Relaxed structures: Fm-3m NdSe(100) on Pm-3m BaNbO3(100)

1 cell of NdSe(100) on 1 of BaNbO3(100), with [01-1] along [010]; the film is strained by −3.0% and −3.0% in the plane and +0.8% along its normal. The learned potential PET-MAD placed the film on the substrate, for up to three pairs of terminations. DFT then relaxed up to 6 Å on each side of the interface, with the rest of the substrate held and the rest of the film rigid, and the same atoms of each slab alone.

The interface (3 Ba, 3 Nb, 4 Nd, 9 O and 4 Se atoms), relaxed in r2SCAN+rVV10:
23
Lattice="4.0871 0 0 0 4.0871 0 0 0 35.84" pbc="T T F"
O 2.041 2.039 6.804
Ba 0.006 4.086 6.888
O 0 2.042 8.817
Nb 2.043 2.041 8.817
O 2.045 4.084 8.817
O 2.043 2.043 10.868
Ba 4.085 4.083 10.902
Nb 2.042 2.041 12.934
O 4.085 2.041 12.929
O 2.042 4.085 12.929
Ba 4.085 4.084 14.885
O 2.041 2.041 14.974
Nb 2.04 2.04 17.026
O 4.084 2.04 17.1
O 2.041 4.084 17.1
Nd 4.08 4.082 18.767
Se 2.036 2.038 19.737
Se 4.078 4.082 22.309
Nd 2.035 2.039 22.737
Se 2.035 2.039 25.543
Nd 4.078 4.081 25.585
Nd 2.034 2.042 28.474
Se 4.078 4.086 28.851

The strained slab of Fm-3m NdSe(100) alone (4 Nd and 4 Se atoms), relaxed in r2SCAN+rVV10:
8
Lattice="4.0871 0 0 0 4.0871 0 0 0 23.04" pbc="T T F"
Se 2.031 2.041 6.834
Nd 4.075 4.085 7.336
Nd 2.031 2.039 9.98
Se 4.075 4.082 10.169
Se 2.033 2.036 13.021
Nd 4.076 4.079 13.062
Nd 2.032 2.04 15.951
Se 4.076 4.084 16.328

The interface (3 Ba, 3 Nb, 4 Nd, 9 O and 4 Se atoms), relaxed in r2SCAN+rVV10:
23
Lattice="4.0871 0 0 0 4.0871 0 0 0 35.84" pbc="T T F"
O 0.001 2.045 6.692
O 2.042 4.086 6.691
Nb 2.044 2.044 6.76
O 2.045 2.043 8.697
Ba 4.085 4.085 8.654
O 2.046 0 10.753
O 0.002 2.044 10.754
Nb 2.045 2.043 10.759
Ba 0.002 4.087 12.736
O 2.046 2.043 12.82
O 0.003 2.043 14.828
Nb 2.046 2.043 14.825
O 2.046 4.087 14.828
Ba 0.003 0 16.657
O 2.047 2.043 16.957
Nd 2.048 2.042 19.398
Se 0.005 4.085 19.758
Se 2.05 2.041 22.528
Nd 0.007 4.085 22.767
Nd 2.051 2.04 25.649
Se 0.008 4.085 25.607
Nd 0.007 0.001 28.538
Se 2.051 2.045 28.914
